Relaxed crystal structures

ZnRhO3 (C2/m), relaxed in r2SCAN:
{"group": "C2/m", "cell": {"a": 5.309, "b": 8.869, "c": 5.301, "beta": 116.29}, "sites": [["Zn", "4i", 0.1611, 0, 0.347], ["Rh", "4g", 0, 0.3313, 0], ["O", "4i", 0.2494, 0, 0.7536], ["O", "8j", 0.2247, 0.3232, 0.7854]]}

MgRhO3 (R-3), relaxed in r2SCAN:
{"group": "R-3", "cell": {"a": 5.095, "c": 13.944}, "sites": [["Mg", "6c", 0, 0, 0.3574], ["Rh", "6c", 0, 0, 0.1591], ["O", "18f", 0.3129, 0.0116, 0.2473]]}

CdRhO3 (R-3), relaxed in r2SCAN:
{"group": "R-3", "cell": {"a": 5.32, "c": 14.797}, "sites": [["Cd", "6c", 0, 0, 0.3668], ["Rh", "6c", 0, 0, 0.1612], ["O", "18f", 0.3179, 0.0384, 0.2411]]}

AgPtO3 (P-1), relaxed in r2SCAN:
{"group": "P-1", "cell": {"a": 5.361, "b": 5.241, "c": 5.829, "alpha": 90.65, "beta": 66.91, "gamma": 120.27}, "sites": [["Ag", "2i", 0.7398, 0.8842, 0.4149], ["Pt", "2i", 0.6745, 0.3398, 0.9907], ["O", "2i", 0.8705, 0.3139, 0.2104], ["O", "2i", 0.5045, 0.5611, 0.2141], ["O", "2i", 0.2535, 0.9527, 0.207]]}

AgPtO3 (C2/m), relaxed in r2SCAN:
{"group": "C2/m", "cell": {"a": 5.22, "b": 9.068, "c": 6.55, "beta": 107.46}, "sites": [["Ag", "4h", 0, 0.1769, 0.5], ["Pt", "4g", 0, 0.3363, 0], ["O", "4i", 0.4515, 0, 0.178], ["O", "8j", 0.8838, 0.1804, 0.1693]]}

AgPtO3 (Cmcm), relaxed in r2SCANh:
{"group": "Cmcm", "cell": {"a": 3.036, "b": 10.728, "c": 7.183}, "sites": [["Ag", "4c", 0, 0.2541, 0.25], ["Pt", "4a", 0, 0, 0], ["O", "4c", 0.5, 0.4259, 0.25], ["O", "8f", 0.5, 0.1159, 0.0464]]}

AgPdO3 (Cmmm), relaxed in r2SCANh:
{"group": "Cmmm", "cell": {"a": 7.259, "b": 10.419, "c": 3.071}, "sites": [["Ag", "2a", 0, 0, 0], ["Ag", "2b", 0.5, 0, 0], ["Pd", "4f", 0.25, 0.25, 0.5], ["O", "4j", 0, 0.1654, 0.5], ["O", "8p", 0.2034, 0.3673, 0]]}

CuPdO3 (Cmmm), relaxed in r2SCANh:
{"group": "Cmmm", "cell": {"a": 7.031, "b": 9.778, "c": 3.039}, "sites": [["Cu", "2a", 0, 0, 0], ["Cu", "2b", 0.5, 0, 0], ["Pd", "4f", 0.25, 0.25, 0.5], ["O", "4j", 0, 0.1431, 0.5], ["O", "8p", 0.1948, 0.3719, 0]]}

AgIrO3 (P-1), relaxed in r2SCAN:
{"group": "P-1", "cell": {"a": 5.251, "b": 5.307, "c": 6.027, "alpha": 100.24, "beta": 105.19, "gamma": 119.14}, "sites": [["Ag", "2i", 0.2268, 0.1898, 0.3982], ["Ir", "2i", 0.3321, 0.6701, 0.9979], ["O", "2i", 0.1003, 0.4582, 0.1876], ["O", "2i", 0.276, 0.2879, 0.8012], ["O", "2i", 0.4845, 0.0903, 0.1971]]}

AgRhO3 (P-1), relaxed in r2SCANh:
{"group": "P-1", "cell": {"a": 5.217, "b": 5.194, "c": 6.028, "alpha": 99.65, "beta": 107.2, "gamma": 119.28}, "sites": [["Ag", "2i", 0.2363, 0.1825, 0.3949], ["Rh", "2i", 0.3271, 0.6642, 0.9978], ["O", "2i", 0.1241, 0.4768, 0.1983], ["O", "2i", 0.2614, 0.2856, 0.7901], ["O", "2i", 0.4815, 0.0902, 0.1932]]}

AgIrO3 (Pmma), relaxed in r2SCANh:
{"group": "Pmma", "cell": {"a": 7.283, "b": 3.075, "c": 5.48}, "sites": [["Ag", "2e", 0.25, 0, 0.4806], ["Ir", "2b", 0, 0.5, 0], ["O", "2f", 0.25, 0.5, 0.1106], ["O", "4i", 0.0359, 0, 0.7777]]}

AgIrO3 (Pmma), relaxed in r2SCAN:
{"group": "Pmma", "cell": {"a": 7.221, "b": 3.09, "c": 5.451}, "sites": [["Ag", "2e", 0.25, 0, 0.482], ["Ir", "2b", 0, 0.5, 0], ["O", "2f", 0.25, 0.5, 0.1259], ["O", "4i", 0.0365, 0, 0.7757]]}

AgIrO3 (Pn-3), relaxed in r2SCAN:
{"group": "Pn-3", "origin": 2, "cell": {"a": 9.174}, "sites": [["Ag", "4b", 0, 0, 0], ["Ag", "8e", 0.4076, 0.4076, 0.4076], ["Ir", "12g", 0.4109, 0.75, 0.25], ["O", "12f", 0.6104, 0.25, 0.25], ["O", "24h", 0.5767, 0.2496, 0.539]]}

AgIrO3 (Fd-3m), relaxed in r2SCAN:
{"group": "Fd-3m", "origin": 2, "cell": {"a": 10.067}, "sites": [["Ag", "16d", 0.5, 0.5, 0.5], ["Ir", "16c", 0, 0, 0], ["O", "48f", 0.3274, 0.125, 0.125]]}

AgIrO3 (F-43m), relaxed in r2SCAN:
{"group": "F-43m", "cell": {"a": 10.07}, "sites": [["Ag", "16e", 0.3537, 0.3537, 0.3537], ["Ir", "16e", 0.8754, 0.8754, 0.8754], ["O", "24f", 0.2005, 0, 0], ["O", "24g", 0.5485, 0.25, 0.25]]}
